Relaxed surfaces of Ni4NbBi (P4/nmm)

Miller indices refer to the conventional cell with roughly a = 3.6 Å, c = 13.3 Å. A slab's termination, or an adsorbate's site, needn't be the most stable one. Unless it was free, the lattice is the bulk crystal's, which may come from another functional.

A (001) slab (2 Bi, 2 Nb and 8 Ni atoms), relaxed in r2SCAN:
12
Lattice="3.6095 0 0 0 3.6095 0 0 0 25.9772" pbc="T T F"
Bi 2.707 2.707 7.398
Ni 2.707 0.902 9.341
Ni 0.902 2.707 9.341
Ni 2.707 2.707 11.097
Nb 0.902 0.902 11.155
Ni 2.707 0.902 12.989
Ni 0.902 2.707 12.989
Nb 2.707 2.707 14.823
Ni 0.902 0.902 14.88
Ni 2.707 0.902 16.636
Ni 0.902 2.707 16.636
Bi 0.902 0.902 18.579
